Relaxed structures from a DFT study of interstitial F in amorphous In-Ga oxide (In:Ga = 1:5)

They can include metastable forms and reference structures, such as a clean host or a free molecule. Learned potentials proposed many of the starting structures, and made any amorphous part.

A periodic cell (FGa60In12O108, charge -1), relaxed in r2SCAN:
181
Lattice="12.9771 0 0 0 12.9771 0 0 0 12.9771" pbc="T T T"
Ga 7.904 2.014 0.037
O 6.447 3.223 0.044
Ga 2.608 8.193 0.034
O 11.229 5.278 0.116
Ga 11.453 7.202 0.067
Ga 8.307 9.347 0.089
O 12.368 10.024 0.107
O 4.145 4.357 0.171
O 11.958 2.412 0.281
Ga 12.825 4.112 0.439
In 10.834 11.369 0.507
Ga 4.943 5.946 0.639
O 1.532 3.139 0.684
O 2.172 12.685 0.67
O 8.361 5.682 0.758
O 10.004 8.04 0.845
O 9.424 2.757 0.925
O 3.228 6.669 0.86
O 5.019 12.194 0.873
Ga 2.431 4.88 0.955
Ga 9.793 4.559 1.1
O 3.992 1.679 1.175
In 7.293 12.077 1.151
O 7.491 8.153 1.342
O 12.715 7.639 1.36
O 2.006 9.369 1.366
Ga 5.564 2.554 1.52
O 8.935 10.6 1.491
O 4.772 9.473 1.646
O 6.979 1.24 1.719
Ga 10.921 1.716 1.668
Ga 0.094 9.52 1.823
Ga 2.491 2.37 2.012
Ga 8.973 7.018 2.011
O 10.755 12.885 2.005
O 12.948 4.825 2.206
O 5.586 6.4 2.281
Ga 5.972 8.263 2.311
O 0.29 11.468 2.396
Ga 1.804 12.414 2.422
O 3.04 4.073 2.617
Ga 3.245 9.653 2.673
Ga 4.845 12.325 2.723
O 9.854 5.399 2.785
Ga 0.115 6.624 2.828
O 6.156 3.581 2.914
O 11.236 10.18 2.902
O 6.495 11.521 3.018
Ga 9.462 9.786 3.105
O 3.243 11.465 3.154
O 1.817 1.135 3.259
O 11.651 2.254 3.261
O 1.894 6.434 3.369
Ga 11.739 11.94 3.428
O 9.07 8.031 3.598
O 0.538 8.701 3.583
O 4.986 0.844 3.74
Ga 5.842 5.196 3.696
In 7.09 1.875 3.846
O 9.002 2.586 3.842
In 12.43 4.033 4.079
O 6.254 8.57 4.076
O 3.527 8.656 4.182
Ga 2.639 4.933 4.27
O 7.399 5.879 4.485
O 12.256 6.145 4.453
O 8.807 10.656 4.599
Ga 10.423 1.772 4.723
In 9.184 4.671 4.67
Ga 1.999 7.707 4.747
Ga 7.164 11.497 4.738
O 1.386 3.584 4.805
O 4.433 5.182 4.835
Ga 7.681 7.685 4.843
O 10.88 12.942 4.764
Ga 1.56 1.753 5.045
O 12.822 11.367 5.048
Ga 12.858 9.559 5.071
O 7.519 0.289 5.162
Ga 4.93 9.113 5.414
Ga 4.764 1.098 5.536
O 5.864 2.562 5.547
O 10.93 3.521 5.485
O 5.868 10.704 5.729
O 2.3 6.15 5.856
O 0.085 1.229 5.988
O 11.476 8.703 6.014
O 3.002 1.335 6.086
Ga 11.675 6.826 6.064
O 1.235 8.742 6.096
O 8.371 3.728 6.319
Ga 11.904 12.453 6.288
O 8.115 8.465 6.407
O 10.097 5.971 6.461
O 5.455 7.702 6.55
O 3.656 9.995 6.597
In 9.309 10.087 6.597
O 9.874 1.401 6.66
In 4.32 6.008 6.809
Ga 8.22 0.613 6.862
O 5.003 0.028 6.992
Ga 6.753 3.244 6.976
Ga 10.046 3.186 7.211
O 10.958 11.056 7.188
O 8.175 11.831 7.323
Ga 4.758 11.233 7.378
O 12.764 6.398 7.485
Ga 2.342 9.266 7.612
O 5.739 4.597 7.747
Ga 1.565 6.022 7.681
Ga 0.061 1.652 7.819
F 0.965 10.632 7.776
Ga 3.338 0.8 7.954
O 7.303 1.764 8.026
O 3.014 4.765 7.979
In 12.089 9.561 8.05
O 11.84 3.03 8.124
O 2.677 7.459 8.099
In 6.84 8.352 8.115
O 12.292 12.963 8.059
Ga 9.78 6.062 8.303
O 5.88 10.298 8.538
O 1.759 1.769 8.554
O 8.118 6.702 8.592
O 4.531 1.989 8.722
O 9.249 4.05 8.686
O 10.731 7.952 8.725
O 3.385 12.08 8.703
O 8.518 9.701 8.918
Ga 7.43 11.19 8.874
Ga 4.072 3.73 9.056
In 6.779 5.415 9.436
O 0.354 8.584 9.397
Ga 12.267 7.006 9.537
O 5.675 7.234 9.485
O 2.934 9.487 9.462
O 11.122 5.553 9.609
O 0.997 6.094 9.696
Ga 11.874 3.888 9.763
Ga 11.873 12.412 9.768
In 6.301 1.403 9.879
Ga 2.11 7.821 9.971
O 11.669 10.559 10.034
Ga 2.871 11.143 10.231
O 7.373 12.476 10.152
O 5.564 3.914 10.253
O 12.855 1.001 10.404
Ga 1.586 2.112 10.412
In 9.877 9.02 10.402
O 10.354 0.226 10.543
Ga 9.026 3.509 10.45
O 3.008 3.539 10.676
O 0.471 3.618 10.659
O 10.718 3.015 10.928
O 3.223 6.523 10.883
Ga 1.843 5.043 10.978
O 8.21 5.095 10.97
Ga 4.809 7.449 11.038
O 1.141 11.211 11.022
O 7.971 2.145 11.057
Ga 8.867 12.393 11.235
O 11.619 7.935 11.329
Ga 0.005 9.606 11.284
O 2.298 0.796 11.453
O 5.026 1.399 11.592
Ga 11.518 1.452 11.648
O 8.355 8.116 11.603
O 4.001 11.548 11.65
O 1.399 8.384 11.687
Ga 4.878 3.254 11.845
O 9.464 10.666 11.849
O 4.218 8.812 12.133
Ga 7.851 6.439 12.168
O 5.963 6.51 12.208
Ga 0.966 12.65 12.206
Ga 3.822 0.283 12.609
O 12.125 12.806 12.555
O 1.104 5.389 12.657
O 6.813 10.494 12.747
Ga 4.969 10.429 12.834
O 8.56 0.206 12.866

A periodic cell (FGa60In12O108, charge -1), relaxed in HSE06:
181
Lattice="12.9771 0 0 0 12.9771 0 0 0 12.9771" pbc="T T T"
Ga 7.908 2.016 0.039
Ga 2.608 8.193 0.032
O 6.446 3.207 0.054
O 11.226 5.281 0.138
Ga 11.447 7.204 0.079
Ga 8.306 9.348 0.099
O 12.371 10.028 0.112
O 4.15 4.357 0.161
O 11.948 2.423 0.272
Ga 12.821 4.116 0.457
In 10.847 11.367 0.511
Ga 4.934 5.949 0.639
O 1.523 3.136 0.704
O 8.368 5.69 0.745
O 2.167 12.693 0.663
O 3.22 6.659 0.849
O 9.424 2.759 0.928
Ga 2.436 4.864 0.939
O 10.003 8.04 0.857
O 5.021 12.199 0.864
Ga 9.785 4.562 1.107
In 7.288 12.074 1.147
O 3.995 1.679 1.179
O 12.709 7.637 1.369
O 7.491 8.158 1.354
O 2.009 9.354 1.377
Ga 5.57 2.539 1.529
O 8.932 10.608 1.488
O 4.777 9.47 1.645
O 6.981 1.233 1.733
Ga 10.929 1.715 1.66
Ga 0.098 9.514 1.826
Ga 2.497 2.371 2.015
Ga 8.969 7.021 2.012
O 10.773 12.885 1.994
O 12.94 4.83 2.217
O 5.584 6.399 2.277
Ga 5.972 8.262 2.317
O 0.299 11.463 2.409
Ga 1.804 12.418 2.412
O 3.038 4.075 2.608
Ga 3.255 9.661 2.668
Ga 4.845 12.338 2.711
O 9.819 5.399 2.79
Ga 0.115 6.629 2.841
O 6.152 3.572 2.919
O 11.225 10.194 2.881
O 6.489 11.53 3.007
Ga 9.458 9.793 3.099
O 3.248 11.473 3.13
O 1.825 1.134 3.259
O 11.633 2.27 3.253
O 1.892 6.432 3.382
Ga 11.743 11.934 3.426
O 9.063 8.043 3.595
O 0.525 8.691 3.583
O 4.989 0.84 3.746
Ga 5.854 5.196 3.685
In 7.09 1.869 3.849
O 8.987 2.588 3.861
In 12.434 4.029 4.079
O 6.249 8.554 4.083
O 3.533 8.669 4.179
Ga 2.643 4.929 4.262
O 7.402 5.883 4.487
O 12.255 6.131 4.455
O 8.795 10.659 4.593
Ga 10.418 1.776 4.718
In 9.181 4.667 4.675
Ga 2.024 7.702 4.746
Ga 7.151 11.497 4.724
O 1.387 3.58 4.789
O 4.441 5.166 4.819
Ga 7.688 7.688 4.843
O 10.902 12.953 4.759
Ga 1.57 1.751 5.047
O 12.807 11.346 5.047
Ga 12.876 9.542 5.085
O 7.512 0.281 5.162
Ga 4.933 9.106 5.424
Ga 4.768 1.104 5.537
O 10.931 3.52 5.476
O 5.883 2.552 5.552
O 5.865 10.702 5.72
O 2.332 6.151 5.858
O 0.111 1.209 5.992
O 11.515 8.681 6.035
O 3.014 1.356 6.088
Ga 11.693 6.809 6.072
O 1.268 8.739 6.08
O 8.379 3.742 6.328
Ga 11.906 12.436 6.283
O 8.107 8.486 6.404
O 10.111 5.968 6.466
O 9.857 1.406 6.644
O 5.443 7.695 6.565
O 3.665 9.992 6.606
In 9.281 10.114 6.592
In 4.341 5.978 6.783
Ga 8.212 0.613 6.859
O 4.989 0.024 6.984
Ga 6.766 3.244 6.977
Ga 10.052 3.182 7.204
O 10.953 11.032 7.17
O 8.179 11.838 7.34
Ga 4.759 11.233 7.378
O 12.783 6.381 7.483
Ga 2.345 9.268 7.614
O 5.756 4.596 7.742
Ga 1.583 6.034 7.682
Ga 0.06 1.635 7.814
F 0.942 10.609 7.759
Ga 3.346 0.801 7.954
O 7.297 1.76 8.025
O 3.037 4.783 7.984
O 11.841 3.013 8.114
O 2.662 7.474 8.115
In 6.845 8.349 8.114
In 12.064 9.546 8.061
O 12.261 12.962 8.052
Ga 9.778 6.055 8.3
O 5.891 10.298 8.523
O 1.756 1.75 8.552
O 8.11 6.687 8.563
O 4.536 1.99 8.732
O 9.27 4.043 8.684
O 10.726 7.95 8.748
O 3.387 12.082 8.703
O 8.514 9.699 8.936
Ga 7.432 11.185 8.884
Ga 4.067 3.729 9.066
In 6.767 5.429 9.429
O 0.335 8.588 9.411
O 5.707 7.254 9.515
O 2.916 9.497 9.464
O 11.127 5.549 9.596
Ga 12.262 7.007 9.556
Ga 11.866 3.88 9.744
O 0.994 6.107 9.705
Ga 11.858 12.414 9.765
In 6.308 1.401 9.882
Ga 2.098 7.829 9.974
O 11.665 10.565 10.035
Ga 2.868 11.15 10.23
O 7.38 12.479 10.151
O 5.548 3.942 10.256
O 12.852 0.986 10.401
Ga 1.586 2.114 10.401
Ga 9.025 3.518 10.445
In 9.876 9.021 10.414
O 10.352 0.225 10.558
O 0.468 3.613 10.624
O 2.994 3.545 10.664
O 10.715 3.013 10.915
O 3.219 6.537 10.882
Ga 1.831 5.041 10.967
O 8.198 5.106 10.951
Ga 4.803 7.45 11.045
O 1.143 11.215 11.028
O 7.959 2.167 11.056
Ga 8.867 12.391 11.243
O 11.608 7.933 11.341
Ga 0.007 9.612 11.284
O 2.29 0.808 11.456
O 5.021 1.408 11.581
Ga 11.524 1.456 11.641
O 8.368 8.119 11.619
O 3.999 11.552 11.649
O 1.397 8.392 11.691
Ga 4.896 3.258 11.845
O 9.47 10.674 11.858
O 4.215 8.817 12.138
Ga 7.845 6.442 12.161
O 5.959 6.522 12.221
Ga 0.963 12.658 12.198
Ga 3.817 0.287 12.6
O 12.127 12.815 12.559
O 1.104 5.364 12.652
Ga 4.97 10.433 12.83
O 6.813 10.495 12.753
O 8.528 0.21 12.86
